Relaxed structures: amorphous SiO2/HfO2 with an oxide layer of 50% Na and 50% W

Each slab has the added oxide between SiO2 below and HfO2 above. Learned potentials melted, quenched and relaxed it. DFT then relaxed only its middle, for up to 12 steps.

A slab (Hf24Na4O110Si24W4), relaxed in r2SCAN:
166
Lattice="10.5 0 0 0 10.5 0 0 0 29" pbc="T T F"
O 6.88 1.986 5.048
O 9.453 3.037 5.038
O 0.9 5.006 5.142
O 8.8 5.603 5.263
O 7.811 8.13 5.284
O 8.746 0.333 5.421
O 3.539 5.602 5.44
O 6.226 5.941 5.542
Si 8.409 1.913 5.624
O 4.389 0.881 5.701
O 4.967 3.49 5.747
Si 9.922 4.499 5.658
O 1.839 7.519 5.652
Si 2.026 5.938 5.905
Si 7.684 6.596 5.885
Si 5.539 1.998 5.971
O 10.185 8.838 5.971
Si 8.664 9.329 6.032
O 2.057 10.131 5.953
Si 4.941 5.082 6.058
Si 1.22 8.806 6.395
Si 3.386 0.126 6.742
O 8.416 2.32 7.195
O 10.035 4.465 7.287
O 3.985 9.291 7.428
O 5.978 1.661 7.517
O 1.813 5.718 7.506
O 7.998 6.759 7.499
O 8.048 9.364 7.552
O 4.933 5.23 7.661
O 3.024 1.074 7.986
O 1.264 8.725 8.017
O 1.68 3.224 8.084
Si 0.859 4.606 8.201
O 5.887 7.891 8.21
Si 7.259 2.281 8.311
Si 7.469 8.053 8.351
Si 4.512 8.521 8.729
Si 2.745 2.333 8.914
O 6.68 3.684 8.925
Si 5.181 4.34 8.991
O 10.236 0.046 9.147
O 4.104 3.149 9.135
O 3.548 7.313 9.209
Si 0.651 9.239 9.392
O 7.946 1.459 9.529
O 0.469 5.041 9.687
O 8.043 8.102 9.85
O 4.697 9.512 10.006
Si 9.259 0.822 10.234
O 2.164 1.821 10.329
O 4.915 5.303 10.259
Si 3.828 6.477 10.579
O 0.87 8.558 10.727
O 10.15 1.905 11.019
Si 0.993 5.229 11.207
O 2.455 5.925 11.22
Si 8.031 8.795 11.33
O 8.746 10.244 11.303
Si 1.161 2.213 11.545
O 4.535 7.456 11.631
Si 4.951 9.026 11.562
O 6.546 9.122 11.802
O 1.257 3.782 11.863
O 10.359 5.909 12.088
O 8.737 7.891 12.414
O 4.267 9.893 12.689
O 1.565 1.477 12.906
Si 9.274 6.549 13.102
O 7.961 5.583 13.319
Na 7.567 0.64 13.733
O 7.878 2.934 13.912
O 5.304 4.636 14.209
O 9.704 0.127 14.331
Si 2.25 1.689 14.365
Na 2.971 5.9 14.364
O 3.976 7.842 14.382
O 2.941 3.213 14.486
W 7.114 4.386 14.497
O 9.958 6.823 14.509
O 3.49 0.723 14.597
W 4.399 9.506 14.668
O 6.141 9.652 14.82
O 1.146 1.542 15.541
O 6.067 2.89 15.751
W 4.368 3.465 15.753
W 10.258 0.079 15.955
O 7.785 4.99 16.025
O 1.243 9.185 16.042
Na 0.249 3.728 16.219
O 1.507 5.877 16.318
Hf 0.127 7.39 16.288
O 9.313 9.11 16.493
O 3.92 9.483 16.463
O 4.03 4.946 16.652
O 9.162 1.267 16.827
O 3.694 2.286 16.905
Na 7.069 9.021 17.007
O 9.392 6.74 17.725
Hf 2.517 9.16 17.836
O 1.079 0.338 18.05
O 9.255 3.798 18.025
O 6.562 6.976 18.027
O 6.607 0.573 18.056
O 1.601 3.723 18.221
O 6.659 3.759 18.208
Hf 2.458 5.773 18.173
O 1.199 7.552 18.15
Hf 7.894 2.105 18.285
Hf 7.913 5.474 18.294
O 3.656 7.559 18.457
Hf 2.504 1.858 18.568
O 3.551 0.014 18.902
O 4.102 5.277 19.357
Hf 5.344 7.157 19.524
Hf 5.407 0.407 19.613
O 4.122 2.28 19.642
Hf 0.01 3.815 19.615
O 9.255 9.032 19.591
O 9.325 1.843 19.66
Hf 10.313 7.326 19.662
Hf 10.425 0.085 19.766
Hf 5.381 3.824 19.751
O 9.245 5.526 19.924
O 1.306 5.607 19.962
O 6.032 9.026 20.048
O 1.304 2.027 20.178
O 6.655 2.054 20.167
O 6.597 5.539 20.159
O 1.315 9.071 20.168
O 0.141 0.293 21.793
O 5.392 0.296 21.797
O 0.14 3.788 21.789
O 5.391 3.793 21.797
O 0.139 7.292 21.789
O 5.391 7.293 21.796
O 2.672 0.292 21.988
O 7.922 0.298 21.991
O 2.671 3.795 21.984
O 7.92 3.795 21.991
O 2.671 7.293 21.989
O 7.92 7.296 21.996
Hf 1.557 2.042 22.27
Hf 6.806 2.046 22.28
Hf 1.558 5.542 22.271
Hf 6.808 5.545 22.281
Hf 1.558 9.043 22.273
Hf 6.809 9.047 22.279
Hf 4.144 0.293 23.38
Hf 9.396 0.295 23.38
Hf 4.142 3.793 23.38
Hf 9.396 3.793 23.378
Hf 4.145 7.292 23.381
Hf 9.398 7.293 23.381
O 0.194 2.044 23.749
O 0.194 5.541 23.746
O 0.194 9.038 23.749
O 2.999 2.045 23.796
O 5.442 2.043 23.757
O 8.251 2.046 23.805
O 2.999 5.543 23.802
O 5.443 5.544 23.756
O 8.253 5.544 23.807
O 3 9.044 23.802
O 5.442 9.043 23.753
O 8.252 9.049 23.806

A slab (Hf24Na4O110Si24W4), relaxed in r2SCAN:
166
Lattice="10.5 0 0 0 10.5 0 0 0 30" pbc="T T F"
O 8.882 0.385 5.238
O 0.942 1.291 5.331
O 3.593 0.827 5.465
O 0.524 9.231 5.46
O 6.196 0.616 5.55
O 0.556 6.672 5.692
Si 10.387 0.167 5.818
O 7.774 2.646 6.031
O 2.601 3.229 5.973
Si 7.65 1.052 6.084
Si 2.325 1.642 6.074
O 9.667 4.363 6.189
O 2.803 8.039 6.197
Si 1.197 8.036 6.313
Si 4.857 0.524 6.449
O 5.389 7.23 6.38
O 7.023 5.058 6.454
Si 8.195 3.984 6.81
O 4.294 5.002 6.785
Si 0.125 5.529 6.759
Si 5.708 5.776 7.042
Si 4.173 8.086 7.057
O 4.696 9.592 7.15
Si 2.924 4.26 7.188
O 10.269 0.291 7.428
O 1.544 5.079 7.419
O 7.701 0.554 7.636
O 2.305 1.253 7.677
O 4.858 1.587 7.707
O 9.619 6.216 7.852
O 0.794 8.129 7.91
O 8.791 8.791 8.333
Si 8.999 10.402 8.338
O 8.339 3.732 8.407
Si 3.509 1.893 8.584
O 3.242 3.494 8.593
O 5.988 5.991 8.629
O 3.883 7.493 8.551
Si 9.894 7.629 8.589
Si 4.803 6.675 9.585
O 9.3 0.417 9.831
O 3.64 1.26 10.028
Si 8.797 3.701 9.969
O 10.021 7.299 10.15
O 10.375 3.368 10.276
O 3.956 5.534 10.348
O 8.392 5.169 10.6
O 5.162 7.807 10.682
O 7.964 2.486 10.75
Si 8.957 6.597 11.139
Si 8.825 1.142 11.195
O 2.263 3.615 11.155
O 7.822 7.74 11.398
Si 2.95 5.014 11.488
Si 3.359 0.965 11.603
Si 0.814 2.811 11.614
O 3.453 9.786 11.691
O 1.738 6.044 11.843
O 1.778 1.398 11.923
Si 4.533 8.612 11.959
O 8.033 10.46 12.024
O 9.975 1.739 12.155
Si 7.476 8.962 12.409
O 9.719 6.301 12.521
O 4.33 1.616 12.648
O 5.896 9.275 12.59
O 0.477 3.943 12.88
O 3.817 4.912 12.913
Si 0.624 5.594 12.94
O 3.934 7.525 12.992
Na 6.176 0.968 13.518
Na 8.918 3.436 13.658
Na 1.091 10.473 13.72
O 8.037 8.489 13.855
Na 3.328 2.97 14.068
O 6.112 6.688 14.203
W 4.42 6.131 14.257
O 0.93 6.131 14.405
O 8.154 1.579 14.647
O 8.429 5.392 14.688
W 8.024 7.015 15.083
O 3.123 10.058 15.219
O 4.699 4.647 15.364
O 3.359 6.863 15.492
O 10.309 0.038 15.679
O 9.542 7.618 15.835
O 2.038 4.144 15.87
O 4.003 2.027 16.126
W 8.853 1.246 16.212
O 10.258 2.594 16.34
Hf 1.475 6.3 16.304
W 3.789 0.299 16.631
O 7.039 6.931 16.594
O 8.023 10.098 16.672
Si 0.906 3.572 16.926
O 5.337 10.026 17.052
O 7.625 2.205 17.214
Hf 3.866 4.005 17.168
O 1.266 8.039 17.156
Hf 10.187 9.195 17.159
O 0.22 4.952 17.472
O 2.021 2.914 17.949
O 2.816 5.7 17.927
O 2.622 10.481 17.998
O 9.758 0.542 18.223
O 5.49 4.861 18.168
O 8.732 8.143 18.261
O 7.991 4.502 18.5
Hf 6.828 6.264 18.475
Hf 7.018 9.635 18.461
O 4.474 2.662 18.615
Hf 6.572 2.783 18.858
O 6.062 8.005 19.025
O 6.544 0.868 19.232
O 0.601 9.053 19.578
Hf 2.699 2.466 19.843
O 0.327 3.109 19.837
Hf 9.506 4.588 19.765
Hf 2.424 6.165 19.831
Hf 9.912 1.296 20.017
O 0.387 6.206 19.973
Hf 9.56 7.935 20.04
Hf 2.473 9.773 19.958
O 3.36 7.912 20.086
O 3.832 0.8 20.195
O 8.124 6.312 20.241
O 8.238 2.717 20.27
O 3.273 4.412 20.276
O 8.226 9.582 20.317
O 1.335 0.929 20.455
O 5.706 2.76 21.254
O 5.621 6.145 21.374
O 5.63 9.649 21.517
O 9.125 0.935 21.911
O 9.127 4.509 21.859
Hf 4.724 0.918 22.01
O 3.25 2.63 22.013
Hf 4.611 4.443 21.992
O 3.165 6.202 22.003
Hf 4.651 7.915 21.977
O 9.08 7.9 21.988
O 3.151 9.627 22.006
Hf 7.59 2.677 22.284
Hf 7.59 6.18 22.283
Hf 7.59 9.678 22.287
O 6.7 0.928 22.909
O 0.675 2.668 22.94
O 6.702 4.428 22.901
O 0.674 6.173 22.943
O 6.699 7.928 22.91
O 0.674 9.672 22.951
Hf 10.114 4.426 23.643
Hf 10.112 0.926 23.656
Hf 10.112 7.926 23.652
O 3.752 0.924 23.829
O 3.754 4.428 23.828
O 3.756 7.926 23.84
Hf 2.426 2.673 23.876
Hf 2.427 6.174 23.878
Hf 2.427 9.672 23.882
O 8.898 2.675 24.003
O 8.896 6.17 23.999
O 8.895 9.672 24.009
O 1.387 0.926 24.725
O 1.387 4.421 24.716
O 1.386 7.92 24.723

A slab (Hf24Na4O110Si24W4), relaxed in r2SCAN:
166
Lattice="10.5 0 0 0 10.5 0 0 0 30" pbc="T T F"
O 8.595 2.858 5.454
O 0.786 3.398 5.63
O 10.207 0.818 5.718
O 5.875 2.416 5.775
O 2.65 5.409 5.792
O 3.262 2.797 5.929
O 3.583 8.041 6.002
O 1.741 9.798 5.994
Si 10.053 2.413 6.056
O 4.184 0.282 6.214
Si 2.167 3.931 6.333
Si 7.246 3.088 6.355
O 9.866 8.601 6.412
Si 4.482 1.883 6.459
Si 0.245 10.005 6.528
O 7.181 4.684 6.638
O 5.073 6.066 6.566
Si 3.532 6.531 6.606
O 7.477 7.368 6.604
Si 3.209 9.513 6.59
Si 6.567 6.095 7.141
Si 8.673 8.107 7.436
O 10.048 2.59 7.666
O 7.49 2.323 7.764
O 4.572 2.184 8.049
O 2.063 4.099 7.968
O 2.935 6.519 8.127
O 0.291 10.341 8.118
O 3.147 9.309 8.192
O 8.343 9.506 8.231
Si 8.811 2.454 8.686
O 8.938 7.068 8.705
O 6.499 6.269 8.762
Si 2.335 5.307 9.039
Si 9.527 10.202 9.128
O 4.895 0.064 9.61
O 9.039 1.157 9.614
Si 4.929 1.693 9.562
O 8.772 3.76 9.603
Si 7.662 6.829 9.736
Si 3.673 9.521 9.677
O 0.984 5.702 9.842
O 3.424 4.978 10.212
O 6.275 2.165 10.31
O 4.223 8.185 10.437
O 7.23 8.229 10.411
O 9.972 9.351 10.391
O 3.692 2.176 10.525
O 2.436 10.042 10.598
O 7.852 5.762 10.931
Si 8.529 4.29 11.098
Si 0.551 5.77 11.416
O 7.199 0.196 11.557
O 9.976 4.618 11.765
Si 3.367 5.154 11.821
O 0.061 7.244 11.789
Si 7.243 9.11 11.775
Si 6.812 1.774 11.922
Si 10.114 8.78 11.886
O 7.674 3.248 11.988
Si 4.456 7.987 12.033
Si 3.828 2.183 12.138
Si 2.283 10.082 12.21
O 1.872 5.516 12.316
O 4.311 6.391 12.334
O 8.637 8.78 12.547
O 5.294 1.706 12.633
O 3.671 3.751 12.595
O 5.88 8.601 12.559
O 0.771 9.675 12.621
O 2.773 1.06 12.735
O 3.34 8.943 12.8
O 7.543 1.551 13.628
Na 4.787 10.271 14.234
Na 7.017 4.138 14.45
O 8.673 9.865 14.926
Na 3.151 4.608 15.011
O 9.27 4.75 15.043
O 6.033 6.115 15.002
W 7.95 0.882 15.268
O 1.193 3.212 15.27
O 4.967 3.404 15.431
O 6.145 0.711 15.785
O 3.597 0.676 15.995
O 9.086 2.131 15.988
O 5.226 8.597 15.969
O 1.032 9.85 16.008
W 0.059 4.24 16.093
O 1.097 5.695 16.418
W 5.593 6.811 16.506
O 3.845 6.312 16.772
Hf 4.966 2.337 16.922
Na 9.553 8.809 16.853
W 2.414 10.23 16.971
O 7.275 7.838 17.174
O 7.967 0.23 17.328
Hf 6.23 9.672 17.383
O 6.772 2.779 17.73
O 10.002 3.721 17.821
O 6.363 5.624 17.815
O 2.886 8.668 17.797
Hf 2.114 6.575 18.045
Hf 8.75 2.021 18.113
O 1.984 0.969 18.17
O 5.06 0.563 18.305
O 0.504 7.644 18.395
O 4.441 3.734 18.558
O 5.363 8.194 18.693
O 10.06 0.923 18.952
O 1.679 4.685 18.998
Hf 7.142 7.116 19.186
Hf 6.507 4.073 19.36
O 8.749 5.974 19.505
O 8.289 8.652 19.598
O 8.345 3.306 19.709
O 3.266 6.52 19.761
Hf 10.131 4.461 19.966
Hf 1.171 0.918 20.077
Hf 3.274 4.24 20.096
Hf 10.025 7.907 20.126
Hf 4.559 0.973 20.225
Hf 4.039 8.373 20.214
O 3.018 10.068 20.209
O 2.956 2.28 20.337
O 6.036 5.883 20.463
O 5.712 2.673 20.605
O 0.493 2.764 20.679
O 0.476 6.156 20.736
O 0.519 9.572 20.676
O 5.551 9.711 20.709
O 4.455 0.908 22.285
O 9.706 0.914 22.279
O 4.452 4.412 22.282
O 9.7 4.413 22.28
O 4.454 7.912 22.285
O 9.703 7.905 22.282
O 1.731 0.907 22.481
O 6.983 0.908 22.471
O 1.729 4.408 22.485
O 6.979 4.408 22.473
O 1.731 7.902 22.483
O 6.981 7.909 22.473
Hf 0.617 2.657 22.766
Hf 5.865 2.657 22.763
Hf 0.615 6.155 22.772
Hf 5.865 6.158 22.762
Hf 0.618 9.655 22.766
Hf 5.864 9.658 22.767
Hf 3.202 0.905 23.87
Hf 8.452 0.908 23.862
Hf 3.203 4.406 23.871
Hf 8.449 4.407 23.864
Hf 3.202 7.904 23.872
Hf 8.45 7.907 23.864
O 4.495 2.657 24.236
O 9.743 2.66 24.235
O 4.498 6.158 24.239
O 9.744 6.157 24.244
O 4.496 9.66 24.242
O 9.744 9.661 24.233
O 2.054 2.656 24.297
O 7.302 2.658 24.29
O 2.056 6.155 24.303
O 7.303 6.158 24.288
O 2.054 9.654 24.295
O 7.303 9.658 24.29

A slab (Hf24Na4O110Si24W4), relaxed in r2SCAN:
166
Lattice="10.5 0 0 0 10.5 0 0 0 29" pbc="T T F"
O 2.804 2.815 5.077
O 8.186 3.61 5.058
O 5.684 2.677 5.224
O 4.209 0.537 5.288
O 9.304 6.249 5.314
O 7.726 0.898 5.442
O 0.268 4.088 5.398
O 0.856 7.983 5.499
Si 4.201 2.12 5.65
Si 7.235 2.443 5.732
Si 9.264 4.665 5.731
O 8.827 8.846 5.741
O 6.186 9.282 5.72
O 3.549 8.567 5.808
Si 1.425 3.113 5.968
Si 9.853 7.605 6.051
Si 4.667 9.713 6.108
Si 7.643 9.903 6.133
O 0.707 1.694 6.362
Si 2.077 8.446 6.483
O 1.689 9.894 7.088
O 4.124 2.274 7.255
O 8.797 4.752 7.286
O 7.365 2.613 7.355
O 1.978 3.761 7.354
Si 0.971 0.713 7.645
O 2.145 7.383 7.716
O 10.065 7.369 7.677
O 4.688 10.034 7.697
O 7.71 10.076 7.744
Si 2.926 2.761 8.223
Si 7.881 3.848 8.273
O 10.11 0.345 8.408
O 1.993 1.491 8.652
Si 0.854 7.152 8.68
O 6.001 7.82 8.868
Si 5.027 8.986 8.854
Si 8.673 10.335 8.992
O 6.616 4.457 9.105
O 9.015 3.68 9.473
O 1.068 5.777 9.518
O 3.458 3.212 9.688
O 0.792 8.336 9.812
O 3.715 9.04 9.832
O 8.006 0.993 9.908
O 8.584 8.978 9.86
O 8.865 6.317 10.094
O 5.719 10.29 10.463
Si 6.349 4.161 10.705
Si 9.004 4.788 10.669
O 6.086 2.546 10.772
Si 6.745 1.063 10.918
Si 8.518 7.719 10.852
Si 1.206 5.525 11.127
Si 2.949 3.018 11.247
Si 4.48 9.428 11.205
O 5.416 5.38 11.309
Si 0.721 8.319 11.435
O 1.91 1.738 11.468
O 2.293 4.466 11.549
O 7.721 4.409 11.57
O 10.314 4.811 11.624
O 7.219 7.421 11.746
O 1.496 6.941 11.892
O 4.777 8.028 11.914
O 9.7 8.068 11.931
Si 5.787 6.777 12.088
O 1.256 9.682 12.102
O 3.744 10.435 12.166
Si 2.22 0.447 12.433
O 7.154 0.681 12.413
O 4.041 2.835 12.381
O 5.665 6.547 13.719
O 8.992 2.126 13.83
O 2.324 0.872 13.99
Na 0.076 3.749 13.964
W 7.495 1.302 14.211
O 5.75 1.946 14.267
Hf 3.755 2.286 14.316
O 3.223 8.081 14.494
O 2.429 3.711 14.64
O 7.772 10.278 14.989
W 4.62 7.265 15.111
Na 1.118 7.367 15.12
O 8.767 4.727 15.159
O 7.501 2.403 16.002
O 3.955 5.903 16.054
O 5.443 8.463 16.097
Na 2.325 0.043 16.249
O 3.912 2.302 16.358
O 1.1 5.572 16.39
Na 8.206 8.559 16.44
W 7.865 4.101 16.489
Hf 2.643 4.297 16.532
O 0.483 8.982 16.513
O 6.463 5.215 16.61
O 9.118 4.301 17.853
O 9.131 10.034 17.997
O 4 0.17 18.105
Hf 5.115 2.02 18.101
O 1.491 3.789 18.095
O 4.1 4.111 18.12
O 9.424 7.261 18.12
O 1.212 0.254 18.216
O 6.682 7.457 18.205
Hf 0.351 5.679 18.297
O 4.19 7.371 18.334
O 1.367 7.466 18.293
W 0.314 9.167 18.273
O 6.522 0.532 18.462
O 6.707 3.35 18.465
Hf 5.465 5.727 18.542
Hf 5.454 9.124 18.627
Hf 8.204 0.173 19.65
Hf 2.686 0.389 19.74
Hf 8.212 3.905 19.748
Hf 8.143 7.341 19.676
Hf 2.74 3.777 19.754
Hf 2.792 7.362 19.78
O 1.715 5.583 19.867
O 6.975 5.585 19.869
O 1.646 9.119 19.941
O 4.337 2.116 19.959
O 6.96 9.074 20.03
O 8.961 2.047 20.07
O 1.786 2.084 20.132
O 9.52 5.5 20.126
O 4.264 5.589 20.217
O 9.554 9.031 20.156
O 4.223 9.11 20.217
O 3.095 0.324 21.839
O 8.346 0.317 21.84
O 3.091 3.813 21.836
O 8.342 3.821 21.839
O 3.096 7.318 21.835
O 8.344 7.317 21.841
O 0.372 0.317 22.037
O 5.624 0.318 22.03
O 0.37 3.818 22.035
O 5.62 3.816 22.033
O 0.372 7.316 22.029
O 5.622 7.319 22.037
Hf 4.505 2.066 22.323
Hf 9.758 2.067 22.323
Hf 4.509 5.567 22.319
Hf 9.756 5.567 22.324
Hf 4.51 9.069 22.321
Hf 9.758 9.066 22.324
Hf 1.844 0.317 23.425
Hf 7.093 0.317 23.423
Hf 1.843 3.816 23.423
Hf 7.091 3.816 23.423
Hf 1.844 7.316 23.418
Hf 7.095 7.316 23.426
O 3.137 2.069 23.799
O 5.944 2.066 23.849
O 8.385 2.07 23.794
O 0.697 5.57 23.849
O 3.138 5.566 23.789
O 5.946 5.567 23.848
O 8.387 5.569 23.799
O 0.697 9.064 23.849
O 3.138 9.069 23.791
O 8.388 9.067 23.797
O 0.695 2.068 23.851
O 5.947 9.071 23.851

A slab (Hf24Na4O110Si24W4), relaxed in r2SCAN:
166
Lattice="10.5 0 0 0 10.5 0 0 0 29" pbc="T T F"
O 7.322 1.73 5.076
O 6.641 9.567 5.155
O 9.236 10.458 5.184
O 7.495 7.1 5.341
O 0.609 8.67 5.3
O 7.77 4.581 5.393
O 1.306 0.767 5.544
Si 7.697 0.242 5.628
O 10.034 6.24 5.607
O 4.83 7.526 5.743
O 2.22 6.694 5.801
Si 0.179 10.134 5.839
Si 6.352 8.117 5.887
O 3.028 2.708 6.014
Si 7.357 3.101 5.982
Si 8.454 5.959 5.984
O 4.219 4.967 6.104
Si 0.727 7.261 6.101
Si 3.73 6.478 6.368
O 5.844 3.1 6.599
Si 1.938 1.7 6.716
Si 4.263 3.494 6.77
O 8.655 2.882 6.911
O 7.672 0.173 7.262
O 0.671 2.4 7.517
O 6.643 8.289 7.47
O 0.143 10.117 7.469
O 8.443 6.073 7.617
O 0.541 7.594 7.702
O 2.887 0.908 7.802
O 3.634 6.554 7.965
Si 9.725 2.888 8.098
Si 7.491 9.409 8.271
O 3.903 3.24 8.363
Si 0.024 8.908 8.55
O 10.012 4.357 8.733
O 8.895 8.746 8.741
Si 3.448 1.828 9.034
Si 9.007 5.568 9.039
O 9.016 2.015 9.246
O 6.623 9.872 9.495
Si 3.548 6.803 9.551
O 4.624 1.091 9.831
O 7.693 5.203 9.905
O 2.236 2.14 10.034
O 4.002 8.305 10.029
O 0.547 9.371 10.035
O 10.025 6.353 10.062
O 2.034 6.65 10.093
O 4.422 5.738 10.394
Si 5.987 0.48 10.459
O 7.008 1.613 10.865
Si 8.738 1.889 10.869
Si 0.877 5.882 10.87
O 8.951 0.248 11.238
Si 1.336 2.724 11.224
O 1.299 4.349 11.162
O 10.402 2.119 11.313
Si 10.219 9.77 11.428
Si 7.674 4.764 11.476
Si 4.362 8.758 11.55
O 5.498 9.922 11.639
O 8.399 3.362 11.668
O 9.379 8.403 11.84
Si 4.817 5.78 11.979
O 6.176 4.877 12.066
O 8.475 5.918 12.297
O 5.064 7.45 12.276
O 3.043 9.371 12.304
O 0.579 6.446 12.408
O 2.154 2.165 12.571
Si 9.566 7.022 12.66
Na 7.21 8.832 12.661
O 0.575 10.21 12.773
O 3.854 5.285 13.112
W 2.632 0.506 13.271
O 4.337 0.764 13.517
Na 1.937 5.058 14.074
O 9.171 7.502 14.145
Na 5.391 3.631 14.407
O 7.673 10.41 14.384
Na 4.723 6.872 14.806
Hf 9.61 9.96 14.762
O 2.144 0.625 14.949
O 6.847 5.548 14.981
O 6.637 8.145 15.089
O 1.064 8.826 15.12
O 3.993 9.121 15.276
Hf 5.933 10.21 15.379
W 7.892 6.808 15.576
O 9.944 1.06 15.771
O 5.233 1.527 15.87
O 3.797 5.072 15.963
O 9.289 5.575 16.129
W 2.419 9.247 16.225
O 9.093 8.823 16.261
O 2.502 7.765 17.177
O 7.545 7.022 17.332
O 6.173 10.216 17.391
O 3.334 0.002 17.456
O 0.712 3.344 17.587
O 5.881 3.684 17.555
W 4.411 4.899 17.587
O 0.935 10.035 17.561
Hf 10.086 1.544 17.677
O 3.46 3.124 17.737
Hf 4.69 1.486 17.782
O 5.167 6.515 17.766
Hf 9.851 4.914 17.964
O 0.179 6.822 18.037
O 8.697 2.962 18.102
Hf 9.761 8.655 18.131
O 8.89 0.142 18.501
O 3.012 5.255 18.84
Hf 1.994 3.222 19.202
Hf 7.1 3.523 19.207
O 8.233 5.241 19.154
Hf 6.743 6.839 19.176
Hf 1.897 7.011 19.217
Hf 7.066 10.077 19.197
Hf 2.178 10.277 19.3
O 6.131 1.565 19.422
O 8.232 8.355 19.357
O 0.667 1.55 19.54
O 3.268 1.489 19.536
O 3.067 8.541 19.569
O 0.625 4.906 19.694
O 5.735 5.012 19.733
O 5.79 8.565 19.715
O 0.566 8.682 19.744
O 1.73 3.298 21.34
O 6.978 3.303 21.334
O 1.732 6.804 21.339
O 6.98 6.799 21.332
O 1.731 10.3 21.344
O 6.98 10.3 21.334
O 4.449 3.301 21.525
O 9.704 3.302 21.533
O 4.454 6.801 21.533
O 9.702 6.804 21.528
O 4.453 10.303 21.526
O 9.706 10.301 21.534
Hf 0.321 1.552 21.825
Hf 5.569 1.553 21.813
Hf 0.317 5.054 21.819
Hf 5.566 5.05 21.815
Hf 0.321 8.551 21.824
Hf 5.569 8.553 21.813
Hf 2.983 3.299 22.923
Hf 8.23 3.301 22.92
Hf 2.983 6.801 22.924
Hf 8.23 6.8 22.918
Hf 2.987 10.3 22.925
Hf 8.233 10.299 22.92
O 1.688 1.552 23.301
O 4.132 1.551 23.342
O 6.937 1.554 23.287
O 9.378 1.551 23.346
O 4.127 5.047 23.344
O 1.685 5.055 23.292
O 6.933 5.052 23.29
O 9.375 5.053 23.343
O 9.379 8.549 23.346
O 1.691 8.55 23.299
O 4.133 8.554 23.343
O 6.937 8.552 23.288
